Relaxed surfaces of P3Tm6S6Y (P-31m)

Miller indices refer to the conventional cell with roughly a = 6.8 Å, c = 9.5 Å. A slab's termination, or an adsorbate's site, needn't be the most stable one. Unless it was free, the lattice is the bulk crystal's, which may come from another functional.

A (2-1-12) slab (12 P, 24 S, 24 Tm and 4 Y atoms), relaxed in r2SCAN:
64
Lattice="11.7301 0 0 0 11.7307 0 0 0 23.7478" pbc="T T F"
S 1.814 1.828 7.432
S 1.814 9.902 7.432
P 9.775 1.961 7.698
P 9.805 5.865 7.656
P 9.775 9.77 7.698
S 5.924 1.855 7.755
Tm 0.077 3.868 7.819
Tm 7.85 3.937 7.82
S 1.771 5.865 7.769
S 6.093 5.865 7.754
Tm 7.85 7.794 7.82
Tm 0.077 7.862 7.819
S 5.924 9.875 7.755
Tm -0.001 0 7.908
Y 3.717 0 7.861
Tm 7.865 0 7.887
Tm 5.821 1.979 10.449
S 11.699 3.954 10.422
Y 1.99 5.865 10.405
Tm 5.84 5.865 10.377
S 11.699 7.776 10.422
Tm 5.821 9.752 10.449
S 3.999 0 10.504
P 7.806 0 10.541
S 11.634 0 10.546
Tm 9.824 1.969 10.512
P 7.833 3.907 10.514
Tm 9.832 5.865 10.49
P 7.833 7.824 10.514
Tm 9.824 9.761 10.512
S 3.969 3.96 10.563
S 3.969 7.771 10.563
S 9.715 1.906 13.185
P 5.851 1.958 13.234
Tm 3.86 3.896 13.235
S 2.05 5.865 13.202
P 5.878 5.865 13.207
S 9.685 5.865 13.244
Tm 3.86 7.835 13.235
P 5.851 9.772 13.234
S 9.715 9.825 13.185
Tm 3.852 0 13.258
Y 11.694 0 13.342
S 1.985 1.911 13.326
Tm 7.863 3.887 13.299
Tm 7.863 7.844 13.299
S 1.985 9.82 13.326
Tm 7.844 0 13.371
Tm 1.955 5.865 15.84
Tm 5.834 1.929 15.927
Tm 1.877 1.997 15.929
Tm 5.819 5.865 15.861
Y 9.967 5.865 15.887
Tm 1.877 9.734 15.929
Tm 5.834 9.802 15.927
S 0.183 0 15.979
S 7.591 0 15.994
S 7.76 4.01 15.993
S 7.76 7.721 15.993
P 3.879 0 16.091
P 3.91 3.904 16.05
P 3.91 7.826 16.05
S 0.14 4.037 16.315
S 0.14 7.694 16.315

A (0001) slab (12 P, 24 S, 24 Tm and 4 Y atoms), relaxed in r2SCAN:
64
Lattice="6.7727 0 0 0 11.7307 0 0 0 34.4547" pbc="T T F"
Y 0.048 0 8.058
S 2.216 0 9.302
S 5.675 1.861 9.269
S 5.627 5.865 9.34
S 5.675 9.87 9.269
S 2.249 3.845 9.367
S 2.249 7.886 9.367
Tm 1.123 5.865 10.645
Tm 4.475 3.992 10.718
Tm 4.475 7.738 10.718
Tm 4.534 0 10.937
Tm 1.173 2.042 10.883
Tm 1.173 9.688 10.883
P 3.409 1.956 12.444
P 6.751 3.915 12.435
P 3.377 5.865 12.418
P 6.751 7.815 12.435
P 3.409 9.775 12.444
P 0.006 0 12.457
Tm 5.643 5.865 14.049
Tm 2.295 0 14.106
Tm 5.648 1.993 14.091
Tm 2.235 3.917 14.063
Tm 2.235 7.813 14.063
Tm 5.648 9.738 14.091
S 4.459 3.974 15.541
S 1.183 5.865 15.532
S 4.459 7.757 15.541
S 4.606 0 15.564
S 1.11 1.893 15.552
S 1.11 9.837 15.552
Y 0.007 0 17.231
Y 3.38 5.865 17.223
S 2.204 0 18.922
S 5.7 1.892 18.914
S 2.276 3.972 18.902
S 5.553 5.865 18.891
S 2.276 7.759 18.902
S 5.7 9.839 18.914
Tm 1.092 5.865 20.349
Tm 4.516 0 20.406
Tm 1.151 1.948 20.391
Tm 4.511 3.872 20.363
Tm 4.511 7.858 20.363
Tm 1.151 9.783 20.391
P 0.01 0 22.037
P 3.408 1.95 22.02
P 6.75 3.91 22.011
P 3.38 5.865 21.998
P 6.75 7.821 22.011
P 3.408 9.781 22.02
Tm 5.625 5.865 23.517
Tm 2.214 3.823 23.571
Tm 2.214 7.908 23.571
Tm 5.684 1.873 23.736
Tm 5.684 9.858 23.736
Tm 2.264 0 23.81
S 4.532 0 25.114
S 1.138 2.02 25.087
S 1.138 9.71 25.087
S 4.484 4.005 25.186
S 1.17 5.865 25.152
S 4.484 7.726 25.186
Y 3.338 5.865 26.397

A (2-1-12) slab (18 P, 36 S, 36 Tm and 6 Y atoms), relaxed in r2SCAN with the first 32 atoms held:
96
Lattice="11.7301 0 0 0 11.7307 0 0 0 29.2776" pbc="T T F"
Tm 3.882 0 13.221
S 9.727 1.894 13.18
Tm 3.871 3.899 13.237
S 2.063 5.865 13.246
Tm 3.871 7.832 13.237
S 9.727 9.837 13.18
Y -0.001 0 13.256
Tm 7.847 0 13.292
S 2.002 1.894 13.333
P 5.864 1.955 13.256
Tm 7.858 3.899 13.275
P 5.864 5.865 13.256
S 9.666 5.865 13.266
Tm 7.858 7.832 13.275
S 2.002 9.837 13.333
P 5.864 9.776 13.256
S 7.772 3.971 15.945
S 7.772 7.759 15.945
S 0.108 0 16.011
P 3.909 0 16.021
S 7.711 0 16.031
Tm 1.916 1.967 16.002
Tm 5.903 1.967 16.04
P 3.909 3.91 16.021
Tm 1.927 5.865 15.986
Y 9.774 5.865 16.021
P 3.909 7.82 16.021
Tm 1.916 9.764 16.002
Tm 5.903 9.764 16.04
S 0.046 3.971 16.098
Tm 5.891 5.865 16.057
S 0.046 7.759 16.098
S 1.817 1.829 7.424
S 1.817 9.901 7.424
P 9.779 1.963 7.694
P 9.811 5.865 7.664
P 9.779 9.768 7.694
Y 3.724 0 7.845
S 5.93 1.856 7.753
Tm 0.084 3.875 7.831
Tm 7.851 3.943 7.816
S 1.781 5.865 7.803
S 6.09 5.865 7.775
Tm 7.851 7.788 7.816
Tm 0.084 7.856 7.831
S 5.93 9.875 7.753
Tm 0.001 0 7.885
Tm 7.869 0 7.871
S 11.698 3.952 10.435
Y 1.985 5.865 10.448
Tm 5.838 5.865 10.405
S 11.698 7.779 10.435
S 4.002 0 10.481
P 7.81 0 10.524
S 11.638 0 10.526
Tm 5.818 1.985 10.453
Tm 9.824 1.979 10.504
P 7.833 3.906 10.501
Tm 9.83 5.865 10.526
P 7.833 7.825 10.501
Tm 5.818 9.745 10.453
Tm 9.824 9.752 10.504
S 3.967 3.956 10.568
S 3.967 7.774 10.568
S 5.807 1.909 18.71
S 5.807 9.822 18.71
Y 7.789 0 18.829
Tm 11.674 0 18.752
S 9.806 1.914 18.843
P 1.94 1.959 18.776
Tm 3.956 3.88 18.825
Tm 11.68 3.886 18.774
P 1.963 5.865 18.753
S 5.772 5.865 18.797
S 9.866 5.865 18.752
Tm 11.68 7.844 18.774
Tm 3.956 7.851 18.825
P 1.94 9.771 18.776
S 9.806 9.817 18.843
Tm 3.936 0 18.873
Tm 9.69 1.991 21.446
Tm 1.905 5.865 21.407
Y 6.05 5.865 21.433
Tm 9.772 5.865 21.393
Tm 9.69 9.74 21.446
S 3.684 0 21.503
S 7.993 0 21.474
Tm 1.922 1.922 21.462
S 3.844 4.01 21.525
S 3.844 7.721 21.525
Tm 1.922 9.808 21.462
P 11.692 0 21.614
P 11.725 3.902 21.583
P 11.725 7.828 21.583
S 7.957 4.036 21.854
S 7.957 7.695 21.854
